Relaxed structures from a DFT study of N2O adsorbed on Mo(110), with half a layer of O in threefold hollows (2×1)

They can include metastable forms and reference structures, such as a clean host or a free molecule. Learned potentials proposed many of the starting structures, and made any amorphous part.

A slab (Mo64N2O9), relaxed in r2SCAN+rVV10 with the first 32 atoms held:
75
Lattice="10.8912 0 0 -3.6304 10.2683 0 0 0 25" pbc="T T F"
Mo 0.908 1.284 5
Mo 3.63 1.284 5
Mo 6.353 1.284 5
Mo 9.076 1.284 5
Mo 0 3.851 5
Mo 2.723 3.851 5
Mo 5.446 3.851 5
Mo 8.168 3.851 5
Mo -0.908 6.418 5
Mo 1.815 6.418 5
Mo 4.538 6.418 5
Mo 7.261 6.418 5
Mo -1.815 8.985 5
Mo 0.908 8.985 5
Mo 3.63 8.985 5
Mo 6.353 8.985 5
Mo 0 0 7.223
Mo 2.723 0 7.223
Mo 5.446 0 7.223
Mo 8.168 0 7.223
Mo -0.908 2.567 7.223
Mo 1.815 2.567 7.223
Mo 4.538 2.567 7.223
Mo 7.261 2.567 7.223
Mo -1.815 5.134 7.223
Mo 0.908 5.134 7.223
Mo 3.63 5.134 7.223
Mo 6.353 5.134 7.223
Mo -2.723 7.701 7.223
Mo 0 7.701 7.223
Mo 2.723 7.701 7.223
Mo 5.446 7.701 7.223
Mo 3.61 1.301 9.429
Mo 9.045 1.294 9.423
Mo 8.144 3.857 9.413
Mo 7.252 6.427 9.423
Mo 6.339 8.999 9.426
Mo 0.899 1.294 9.477
Mo 6.336 1.302 9.476
Mo -0.019 3.854 9.469
Mo 2.696 3.874 9.451
Mo 5.435 3.861 9.488
Mo -0.911 6.412 9.471
Mo 1.782 6.422 9.454
Mo 4.545 6.423 9.475
Mo -1.822 8.985 9.482
Mo 0.895 8.996 9.457
Mo 3.613 8.996 9.498
Mo 10.761 0.092 11.632
Mo 4.443 2.603 11.648
Mo 9.856 2.656 11.613
Mo 8.986 5.221 11.613
Mo 3.581 5.262 11.623
Mo 2.678 7.747 11.644
Mo 8.096 7.799 11.62
Mo 2.664 0.036 11.659
Mo 5.274 0.107 11.692
Mo 7.268 2.527 11.686
Mo 1.8 2.566 11.691
Mo 6.403 5.103 11.696
Mo 0.018 7.714 11.749
Mo 5.486 7.679 11.679
Mo 4.546 10.235 11.69
Mo 0.965 5.164 11.821
O 6.798 0.928 12.827
O 1.27 0.953 12.814
O 0.332 3.434 12.82
O 5.822 3.48 12.803
O 4.995 6.043 12.821
O -0.581 6.095 12.833
O 4.119 8.607 12.823
O -1.431 8.694 12.814
O 1.403 8.709 12.864
N 1.818 5.388 13.861
N 2.123 5.524 14.911

A slab (Mo64N2O9), relaxed in r2SCAN+rVV10 with the first 32 atoms held:
75
Lattice="10.8912 0 0 -3.6304 10.2683 0 0 0 25" pbc="T T F"
Mo 0.908 1.284 5
Mo 3.63 1.284 5
Mo 6.353 1.284 5
Mo 9.076 1.284 5
Mo 0 3.851 5
Mo 2.723 3.851 5
Mo 5.446 3.851 5
Mo 8.168 3.851 5
Mo -0.908 6.418 5
Mo 1.815 6.418 5
Mo 4.538 6.418 5
Mo 7.261 6.418 5
Mo -1.815 8.985 5
Mo 0.908 8.985 5
Mo 3.63 8.985 5
Mo 6.353 8.985 5
Mo 0 0 7.223
Mo 2.723 0 7.223
Mo 5.446 0 7.223
Mo 8.168 0 7.223
Mo -0.908 2.567 7.223
Mo 1.815 2.567 7.223
Mo 4.538 2.567 7.223
Mo 7.261 2.567 7.223
Mo -1.815 5.134 7.223
Mo 0.908 5.134 7.223
Mo 3.63 5.134 7.223
Mo 6.353 5.134 7.223
Mo -2.723 7.701 7.223
Mo 0 7.701 7.223
Mo 2.723 7.701 7.223
Mo 5.446 7.701 7.223
Mo 3.62 1.304 9.409
Mo 9.068 1.291 9.441
Mo 2.684 3.855 9.402
Mo 8.132 3.869 9.449
Mo 1.795 6.429 9.412
Mo -1.782 9.039 9.415
Mo 0.899 9.006 9.419
Mo 0.894 1.299 9.48
Mo 6.355 1.283 9.48
Mo 5.424 3.844 9.455
Mo -0.022 3.872 9.475
Mo -0.927 6.441 9.504
Mo 4.533 6.41 9.497
Mo 7.236 6.431 9.498
Mo 3.646 8.97 9.49
Mo 6.331 8.982 9.455
Mo 5.351 0.068 11.62
Mo 4.413 2.644 11.59
Mo 9.862 2.693 11.626
Mo 3.485 5.186 11.585
Mo 2.629 7.772 11.608
Mo -2.75 7.974 11.624
Mo 2.766 0.005 11.668
Mo 10.822 0.056 11.656
Mo 1.823 2.543 11.681
Mo 7.248 2.503 11.684
Mo 0.882 5.113 11.674
Mo 0.041 7.681 11.681
Mo 4.57 10.216 11.706
Mo 6.273 5.022 11.766
Mo 8.95 5.142 11.757
Mo 5.51 7.674 11.925
O 1.307 0.93 12.808
O 6.764 0.879 12.8
O 5.801 3.352 12.837
O 0.407 3.487 12.807
O 4.763 5.889 12.848
O -0.467 6.087 12.823
O 3.977 8.621 12.832
O -1.278 8.692 12.841
N 7.292 6.914 13.165
N 7.604 5.622 13.252
O 6.353 7.467 13.895

A slab (Mo64N2O9), relaxed in r2SCAN+rVV10 with the first 32 atoms held:
75
Lattice="10.8912 0 0 -3.6304 10.2683 0 0 0 25" pbc="T T F"
Mo 0.908 1.284 5
Mo 3.63 1.284 5
Mo 6.353 1.284 5
Mo 9.076 1.284 5
Mo 0 3.851 5
Mo 2.723 3.851 5
Mo 5.446 3.851 5
Mo 8.168 3.851 5
Mo -0.908 6.418 5
Mo 1.815 6.418 5
Mo 4.538 6.418 5
Mo 7.261 6.418 5
Mo -1.815 8.985 5
Mo 0.908 8.985 5
Mo 3.63 8.985 5
Mo 6.353 8.985 5
Mo 0 0 7.223
Mo 2.723 0 7.223
Mo 5.446 0 7.223
Mo 8.168 0 7.223
Mo -0.908 2.567 7.223
Mo 1.815 2.567 7.223
Mo 4.538 2.567 7.223
Mo 7.261 2.567 7.223
Mo -1.815 5.134 7.223
Mo 0.908 5.134 7.223
Mo 3.63 5.134 7.223
Mo 6.353 5.134 7.223
Mo -2.723 7.701 7.223
Mo 0 7.701 7.223
Mo 2.723 7.701 7.223
Mo 5.446 7.701 7.223
Mo 9.051 1.29 9.417
Mo 2.714 3.85 9.447
Mo 8.155 3.862 9.415
Mo 7.246 6.443 9.419
Mo 0.886 8.996 9.429
Mo 6.326 9.005 9.431
Mo 0.894 1.293 9.482
Mo 3.624 1.308 9.451
Mo 6.333 1.302 9.496
Mo -0.019 3.853 9.458
Mo 5.461 3.865 9.462
Mo -0.919 6.419 9.481
Mo 1.8 6.429 9.458
Mo 4.521 6.434 9.502
Mo -1.823 9.001 9.477
Mo 3.609 9.002 9.481
Mo 5.341 0.028 11.645
Mo 10.756 0.085 11.635
Mo 9.856 2.659 11.611
Mo 9.001 5.227 11.618
Mo 8.028 7.782 11.628
Mo 7.283 2.532 11.68
Mo 1.767 2.554 11.663
Mo 0.916 5.133 11.736
Mo 3.578 5.146 11.654
Mo 6.377 5.099 11.657
Mo -0.063 7.728 11.662
Mo 5.444 7.658 11.692
Mo 2.541 7.797 11.694
Mo 4.539 10.221 11.694
Mo -0.923 10.26 11.684
Mo 4.399 2.659 11.778
O 1.28 0.926 12.804
O 6.72 0.901 12.805
O 0.388 3.485 12.817
O 6.006 3.518 12.849
O 5.014 6.03 12.815
O -0.536 6.112 12.814
O -1.471 8.65 12.807
O 4.057 8.617 12.828
O 2.306 6.111 12.858
N 3.768 2.52 13.829
N 3.498 2.489 14.902

A slab (Mo64N2O9), relaxed in r2SCAN+rVV10 with the first 32 atoms held:
75
Lattice="10.8912 0 0 -3.6304 10.2683 0 0 0 25" pbc="T T F"
Mo 0.908 1.284 5
Mo 3.63 1.284 5
Mo 6.353 1.284 5
Mo 9.076 1.284 5
Mo 0 3.851 5
Mo 2.723 3.851 5
Mo 5.446 3.851 5
Mo 8.168 3.851 5
Mo -0.908 6.418 5
Mo 1.815 6.418 5
Mo 4.538 6.418 5
Mo 7.261 6.418 5
Mo -1.815 8.985 5
Mo 0.908 8.985 5
Mo 3.63 8.985 5
Mo 6.353 8.985 5
Mo 0 0 7.223
Mo 2.723 0 7.223
Mo 5.446 0 7.223
Mo 8.168 0 7.223
Mo -0.908 2.567 7.223
Mo 1.815 2.567 7.223
Mo 4.538 2.567 7.223
Mo 7.261 2.567 7.223
Mo -1.815 5.134 7.223
Mo 0.908 5.134 7.223
Mo 3.63 5.134 7.223
Mo 6.353 5.134 7.223
Mo -2.723 7.701 7.223
Mo 0 7.701 7.223
Mo 2.723 7.701 7.223
Mo 5.446 7.701 7.223
Mo 3.616 1.304 9.437
Mo 9.055 1.3 9.413
Mo -0.022 3.849 9.448
Mo 2.695 3.861 9.444
Mo 8.149 3.859 9.416
Mo 7.244 6.43 9.423
Mo 0.895 8.99 9.437
Mo 6.333 9.005 9.421
Mo 0.9 1.291 9.48
Mo 6.341 1.289 9.486
Mo 5.438 3.86 9.482
Mo -0.919 6.416 9.48
Mo 1.811 6.422 9.47
Mo 4.515 6.441 9.511
Mo -1.826 8.994 9.475
Mo 3.63 9.007 9.462
Mo 5.348 0.051 11.638
Mo 10.781 0.083 11.626
Mo 4.439 2.686 11.648
Mo 9.872 2.659 11.597
Mo 8.991 5.23 11.623
Mo 8.038 7.794 11.624
Mo 1.816 2.544 11.695
Mo 7.286 2.538 11.687
Mo 0.907 5.118 11.748
Mo 3.59 5.129 11.707
Mo 6.38 5.11 11.679
Mo -0.071 7.717 11.66
Mo 5.453 7.674 11.68
Mo 4.556 10.231 11.667
Mo -0.898 10.263 11.697
Mo 2.535 7.78 11.772
O 1.282 0.922 12.805
O 6.733 0.91 12.788
O 0.374 3.45 12.81
O 5.889 3.476 12.82
O -0.554 6.091 12.823
O 5.033 6.056 12.834
O -1.449 8.651 12.812
O 4.165 8.674 12.844
N 2.246 5.909 13.065
N 2.074 7.151 13.657
O 1.978 7.318 14.838

A slab (Mo64N2O9), relaxed in r2SCAN+rVV10 with the first 32 atoms held:
75
Lattice="10.8912 0 0 -3.6304 10.2683 0 0 0 25" pbc="T T F"
Mo 0.908 1.284 5
Mo 3.63 1.284 5
Mo 6.353 1.284 5
Mo 9.076 1.284 5
Mo 0 3.851 5
Mo 2.723 3.851 5
Mo 5.446 3.851 5
Mo 8.168 3.851 5
Mo -0.908 6.418 5
Mo 1.815 6.418 5
Mo 4.538 6.418 5
Mo 7.261 6.418 5
Mo -1.815 8.985 5
Mo 0.908 8.985 5
Mo 3.63 8.985 5
Mo 6.353 8.985 5
Mo 0 0 7.223
Mo 2.723 0 7.223
Mo 5.446 0 7.223
Mo 8.168 0 7.223
Mo -0.908 2.567 7.223
Mo 1.815 2.567 7.223
Mo 4.538 2.567 7.223
Mo 7.261 2.567 7.223
Mo -1.815 5.134 7.223
Mo 0.908 5.134 7.223
Mo 3.63 5.134 7.223
Mo 6.353 5.134 7.223
Mo -2.723 7.701 7.223
Mo 0 7.701 7.223
Mo 2.723 7.701 7.223
Mo 5.446 7.701 7.223
Mo 3.612 1.295 9.427
Mo 9.055 1.3 9.432
Mo 2.706 3.868 9.434
Mo 8.149 3.864 9.43
Mo 1.8 6.429 9.434
Mo 7.243 6.433 9.428
Mo 0.889 8.999 9.43
Mo 6.335 9.003 9.426
Mo 0.904 1.292 9.484
Mo 6.346 1.292 9.486
Mo -0.006 3.858 9.484
Mo 5.439 3.861 9.485
Mo -0.913 6.425 9.483
Mo 4.531 6.424 9.489
Mo -1.821 8.992 9.484
Mo 3.625 8.994 9.483
Mo 5.337 0.078 11.634
Mo 10.78 0.08 11.629
Mo 4.427 2.638 11.619
Mo 9.869 2.649 11.633
Mo 8.96 5.214 11.631
Mo 2.614 7.781 11.626
Mo 8.062 7.785 11.626
Mo 1.829 2.532 11.688
Mo 7.276 2.54 11.703
Mo 0.918 5.103 11.693
Mo 6.372 5.106 11.693
Mo 3.509 5.2 11.664
Mo 0.021 7.671 11.699
Mo 5.468 7.68 11.688
Mo -0.888 10.236 11.697
Mo 4.555 10.242 11.699
O 1.303 0.912 12.808
O 6.746 0.915 12.816
O 0.402 3.481 12.809
O 5.83 3.483 12.818
O -0.513 6.047 12.809
O 4.963 6.078 12.81
O -1.418 8.615 12.811
O 4.028 8.617 12.808
O 3.244 4.442 14.349
N 4.179 4.692 15.041
N 5.066 4.925 15.685

A slab (Mo64N2O9), relaxed in r2SCAN+rVV10 with the first 32 atoms held:
75
Lattice="10.8912 0 0 -3.6304 10.2683 0 0 0 25" pbc="T T F"
Mo 0.908 1.284 5
Mo 3.63 1.284 5
Mo 6.353 1.284 5
Mo 9.076 1.284 5
Mo 0 3.851 5
Mo 2.723 3.851 5
Mo 5.446 3.851 5
Mo 8.168 3.851 5
Mo -0.908 6.418 5
Mo 1.815 6.418 5
Mo 4.538 6.418 5
Mo 7.261 6.418 5
Mo -1.815 8.985 5
Mo 0.908 8.985 5
Mo 3.63 8.985 5
Mo 6.353 8.985 5
Mo 0 0 7.223
Mo 2.723 0 7.223
Mo 5.446 0 7.223
Mo 8.168 0 7.223
Mo -0.908 2.567 7.223
Mo 1.815 2.567 7.223
Mo 4.538 2.567 7.223
Mo 7.261 2.567 7.223
Mo -1.815 5.134 7.223
Mo 0.908 5.134 7.223
Mo 3.63 5.134 7.223
Mo 6.353 5.134 7.223
Mo -2.723 7.701 7.223
Mo 0 7.701 7.223
Mo 2.723 7.701 7.223
Mo 5.446 7.701 7.223
Mo 3.607 1.297 9.421
Mo 9.056 1.308 9.425
Mo 2.71 3.861 9.423
Mo 8.144 3.861 9.436
Mo 1.799 6.428 9.426
Mo 0.884 9.003 9.427
Mo 6.35 8.992 9.439
Mo 0.9 1.293 9.48
Mo 6.342 1.293 9.479
Mo 0.002 3.854 9.475
Mo 5.424 3.851 9.461
Mo -0.938 6.443 9.512
Mo 4.529 6.42 9.477
Mo 7.257 6.424 9.47
Mo -1.825 8.997 9.492
Mo 3.613 8.999 9.467
Mo 5.333 0.083 11.63
Mo 10.79 0.095 11.595
Mo 4.44 2.667 11.61
Mo 9.892 2.689 11.646
Mo 3.553 5.222 11.629
Mo 5.353 7.707 11.617
Mo 2.582 7.791 11.628
Mo 8.17 0.009 11.674
Mo 1.85 2.537 11.693
Mo 7.27 2.557 11.69
Mo 0.938 5.107 11.677
Mo 6.369 5.139 11.73
Mo 9.024 5.146 11.659
Mo 0.008 7.666 11.687
Mo -0.898 10.222 11.682
Mo 7.984 7.789 11.87
O 1.302 0.908 12.796
O 6.733 0.931 12.8
O 0.433 3.47 12.819
O 5.852 3.48 12.814
O -0.419 6.032 12.823
O 4.918 6.1 12.818
O 4.01 8.66 12.795
O 7.775 6.008 12.928
O -1.251 8.642 12.889
N 7.148 8.44 13.72
N 6.824 8.698 14.747

A slab (Mo64N2O9), relaxed in rev-vdW-DF2 with the first 32 atoms held:
75
Lattice="10.9054 0 0 -3.6351 10.2817 0 0 0 25.0325" pbc="T T F"
Mo 0.909 1.286 5.006
Mo 3.635 1.286 5.006
Mo 6.361 1.286 5.006
Mo 9.088 1.286 5.006
Mo 0 3.856 5.006
Mo 2.727 3.856 5.006
Mo 5.453 3.856 5.006
Mo 8.179 3.856 5.006
Mo -0.909 6.426 5.006
Mo 1.817 6.426 5.006
Mo 4.544 6.426 5.006
Mo 7.27 6.426 5.006
Mo -1.817 8.997 5.006
Mo 0.909 8.997 5.006
Mo 3.635 8.997 5.006
Mo 6.361 8.997 5.006
Mo 0 0 7.232
Mo 2.727 0 7.232
Mo 5.453 0 7.232
Mo 8.179 0 7.232
Mo -0.909 2.57 7.232
Mo 1.817 2.57 7.232
Mo 4.544 2.57 7.232
Mo 7.27 2.57 7.232
Mo -1.817 5.141 7.232
Mo 0.909 5.141 7.232
Mo 3.635 5.141 7.232
Mo 6.361 5.141 7.232
Mo -2.727 7.711 7.232
Mo 0 7.711 7.232
Mo 2.727 7.711 7.232
Mo 5.453 7.711 7.232
Mo 3.623 1.308 9.419
Mo 2.685 3.861 9.412
Mo 1.796 6.438 9.421
Mo 0.9 9.019 9.429
Mo -1.784 9.052 9.423
Mo 0.892 1.302 9.492
Mo 6.362 1.285 9.491
Mo 9.077 1.294 9.453
Mo 5.43 3.848 9.465
Mo -0.026 3.878 9.486
Mo 8.139 3.876 9.46
Mo 4.539 6.419 9.512
Mo 7.244 6.441 9.519
Mo -0.931 6.451 9.515
Mo 3.651 8.981 9.501
Mo 6.339 8.993 9.47
Mo 5.356 0.074 11.633
Mo 4.413 2.651 11.606
Mo 9.87 2.7 11.642
Mo 3.479 5.195 11.6
Mo 2.631 7.789 11.62
Mo -2.741 8.008 11.643
Mo 2.761 0.016 11.676
Mo 10.832 0.073 11.675
Mo 7.251 2.511 11.697
Mo 1.815 2.555 11.69
Mo 0.873 5.125 11.682
Mo 0.039 7.701 11.692
Mo 4.568 10.233 11.716
Mo 6.258 5.025 11.776
Mo 8.957 5.162 11.765
Mo 5.52 7.688 11.954
O 1.318 0.939 12.835
O 6.775 0.882 12.825
O 0.407 3.497 12.831
O -0.468 6.101 12.842
O 5.804 3.352 12.866
O 4.761 5.899 12.875
O 3.981 8.634 12.855
O -1.262 8.714 12.873
N 7.604 5.637 13.246
N 7.293 6.943 13.173
O 6.355 7.494 13.927

A slab (Mo64N2O9), relaxed in vdW-DF2 with the first 32 atoms held:
75
Lattice="11.1831 0 0 -3.7277 10.5435 0 0 0 25.67" pbc="T T F"
Mo 0.932 1.318 5.134
Mo 3.727 1.318 5.134
Mo 6.523 1.318 5.134
Mo 9.319 1.318 5.134
Mo 0 3.954 5.134
Mo 2.796 3.954 5.134
Mo 5.592 3.954 5.134
Mo 8.387 3.954 5.134
Mo -0.932 6.59 5.134
Mo 1.864 6.59 5.134
Mo 4.66 6.59 5.134
Mo 7.456 6.59 5.134
Mo -1.864 9.226 5.134
Mo 0.932 9.226 5.134
Mo 3.727 9.226 5.134
Mo 6.523 9.226 5.134
Mo 0 0 7.417
Mo 2.796 0 7.417
Mo 5.592 0 7.417
Mo 8.387 0 7.417
Mo -0.932 2.636 7.417
Mo 1.864 2.636 7.417
Mo 4.66 2.636 7.417
Mo 7.456 2.636 7.417
Mo -1.864 5.272 7.417
Mo 0.932 5.272 7.417
Mo 3.727 5.272 7.417
Mo 6.523 5.272 7.417
Mo -2.796 7.907 7.417
Mo 0 7.907 7.417
Mo 2.796 7.907 7.417
Mo 5.592 7.907 7.417
Mo 2.752 3.961 9.649
Mo 0.92 1.337 9.735
Mo 3.715 1.34 9.658
Mo 6.527 1.317 9.734
Mo 9.314 1.329 9.701
Mo 5.57 3.945 9.707
Mo -0.024 3.979 9.727
Mo 8.343 3.972 9.696
Mo 1.841 6.603 9.66
Mo 0.921 9.25 9.669
Mo 3.75 9.208 9.743
Mo 6.498 9.22 9.71
Mo -1.828 9.284 9.671
Mo -0.953 6.613 9.759
Mo 4.657 6.58 9.756
Mo 7.43 6.612 9.777
Mo 5.481 0.071 11.929
Mo 4.507 2.712 11.899
Mo 10.099 2.789 11.944
Mo 3.559 5.328 11.893
Mo 2.686 7.985 11.917
Mo 2.86 0.019 11.982
Mo 11.108 0.066 11.984
Mo 1.88 2.612 11.991
Mo 7.447 2.558 11.999
Mo 0.912 5.245 11.98
Mo 0.06 7.887 11.992
Mo -2.83 8.27 11.967
Mo 4.701 10.477 12.016
Mo 6.424 5.12 12.072
Mo 9.17 5.262 12.061
Mo 5.68 7.876 12.262
O 6.949 0.885 13.122
O 1.346 0.963 13.138
O 0.419 3.578 13.129
O -0.487 6.245 13.125
O 5.939 3.414 13.168
O 4.878 6.029 13.167
O 4.085 8.831 13.155
O -1.266 8.938 13.18
N 7.532 7.097 13.515
N 7.808 5.786 13.566
O 6.55 7.643 14.27

A slab (Mo64N2O9), relaxed in rev-vdW-DF2 with the first 32 atoms held:
75
Lattice="10.9054 0 0 -3.6351 10.2817 0 0 0 25.0325" pbc="T T F"
Mo 0.909 1.286 5.006
Mo 3.635 1.286 5.006
Mo 6.361 1.286 5.006
Mo 9.088 1.286 5.006
Mo 0 3.856 5.006
Mo 2.727 3.856 5.006
Mo 5.453 3.856 5.006
Mo 8.179 3.856 5.006
Mo -0.909 6.426 5.006
Mo 1.817 6.426 5.006
Mo 4.544 6.426 5.006
Mo 7.27 6.426 5.006
Mo -1.817 8.997 5.006
Mo 0.909 8.997 5.006
Mo 3.635 8.997 5.006
Mo 6.361 8.997 5.006
Mo 0 0 7.232
Mo 2.727 0 7.232
Mo 5.453 0 7.232
Mo 8.179 0 7.232
Mo -0.909 2.57 7.232
Mo 1.817 2.57 7.232
Mo 4.544 2.57 7.232
Mo 7.27 2.57 7.232
Mo -1.817 5.141 7.232
Mo 0.909 5.141 7.232
Mo 3.635 5.141 7.232
Mo 6.361 5.141 7.232
Mo -2.727 7.711 7.232
Mo 0 7.711 7.232
Mo 2.727 7.711 7.232
Mo 5.453 7.711 7.232
Mo 9.061 1.294 9.427
Mo 8.164 3.869 9.425
Mo 7.253 6.453 9.429
Mo 0.886 9.009 9.442
Mo 6.332 9.018 9.441
Mo 0.893 1.294 9.493
Mo 3.627 1.312 9.462
Mo 6.34 1.304 9.508
Mo -0.02 3.859 9.47
Mo 2.716 3.857 9.459
Mo 5.464 3.868 9.474
Mo -0.921 6.427 9.493
Mo 1.803 6.439 9.471
Mo 4.525 6.444 9.512
Mo -1.826 9.012 9.49
Mo 3.612 9.014 9.493
Mo 10.765 0.092 11.647
Mo 9.866 2.673 11.626
Mo 9.005 5.242 11.631
Mo 8.034 7.801 11.643
Mo 2.701 0 11.696
Mo 5.34 0.039 11.659
Mo 7.285 2.541 11.688
Mo 1.763 2.564 11.676
Mo 6.379 5.112 11.666
Mo 0.906 5.15 11.746
Mo 3.583 5.16 11.669
Mo -0.07 7.743 11.676
Mo 5.441 7.676 11.7
Mo 2.541 7.805 11.715
Mo 4.534 10.239 11.701
Mo 4.401 2.659 11.801
O 1.279 0.931 12.827
O 6.737 0.905 12.828
O 0.389 3.493 12.842
O 5.026 6.044 12.839
O -0.539 6.122 12.839
O -1.471 8.664 12.832
O 6.018 3.53 12.872
O 2.307 6.115 12.884
O 4.063 8.633 12.852
N 3.779 2.509 13.844
N 3.523 2.477 14.929

A slab (Mo64N2O9), relaxed in vdW-DF2 with the first 32 atoms held:
75
Lattice="11.1831 0 0 -3.7277 10.5435 0 0 0 25.67" pbc="T T F"
Mo 0.932 1.318 5.134
Mo 3.727 1.318 5.134
Mo 6.523 1.318 5.134
Mo 9.319 1.318 5.134
Mo 0 3.954 5.134
Mo 2.796 3.954 5.134
Mo 5.592 3.954 5.134
Mo 8.387 3.954 5.134
Mo -0.932 6.59 5.134
Mo 1.864 6.59 5.134
Mo 4.66 6.59 5.134
Mo 7.456 6.59 5.134
Mo -1.864 9.226 5.134
Mo 0.932 9.226 5.134
Mo 3.727 9.226 5.134
Mo 6.523 9.226 5.134
Mo 0 0 7.417
Mo 2.796 0 7.417
Mo 5.592 0 7.417
Mo 8.387 0 7.417
Mo -0.932 2.636 7.417
Mo 1.864 2.636 7.417
Mo 4.66 2.636 7.417
Mo 7.456 2.636 7.417
Mo -1.864 5.272 7.417
Mo 0.932 5.272 7.417
Mo 3.727 5.272 7.417
Mo 6.523 5.272 7.417
Mo -2.796 7.907 7.417
Mo 0 7.907 7.417
Mo 2.796 7.907 7.417
Mo 5.592 7.907 7.417
Mo 0.921 1.327 9.736
Mo 3.725 1.35 9.712
Mo 9.292 1.326 9.667
Mo -0.018 3.956 9.712
Mo 2.785 3.955 9.697
Mo 5.604 3.966 9.725
Mo 8.371 3.968 9.663
Mo -0.94 6.587 9.737
Mo 1.851 6.601 9.716
Mo 7.44 6.619 9.669
Mo -1.867 9.244 9.732
Mo 0.906 9.236 9.677
Mo 3.706 9.243 9.738
Mo 6.493 9.251 9.682
Mo 6.506 1.335 9.751
Mo 4.647 6.606 9.757
Mo 11.024 0.094 11.949
Mo 10.098 2.739 11.919
Mo 9.227 5.374 11.926
Mo 8.218 8.002 11.938
Mo 5.468 0.016 11.958
Mo 1.823 2.619 11.979
Mo 7.489 2.595 11.988
Mo 6.567 5.236 11.966
Mo 3.671 5.263 11.973
Mo -0.066 7.931 11.972
Mo 5.6 7.861 12.004
Mo 2.576 8.018 12.012
Mo -0.942 10.531 11.996
Mo 4.673 10.492 12.006
Mo 4.485 2.75 12.105
Mo 0.952 5.263 12.061
O 1.31 0.945 13.127
O 6.887 0.918 13.119
O 0.392 3.572 13.138
O 5.159 6.189 13.135
O -0.56 6.267 13.138
O 4.173 8.846 13.147
O -1.513 8.874 13.13
O 6.18 3.618 13.169
O 2.374 6.275 13.19
N 4.003 2.472 14.321
N 3.814 2.4 15.412
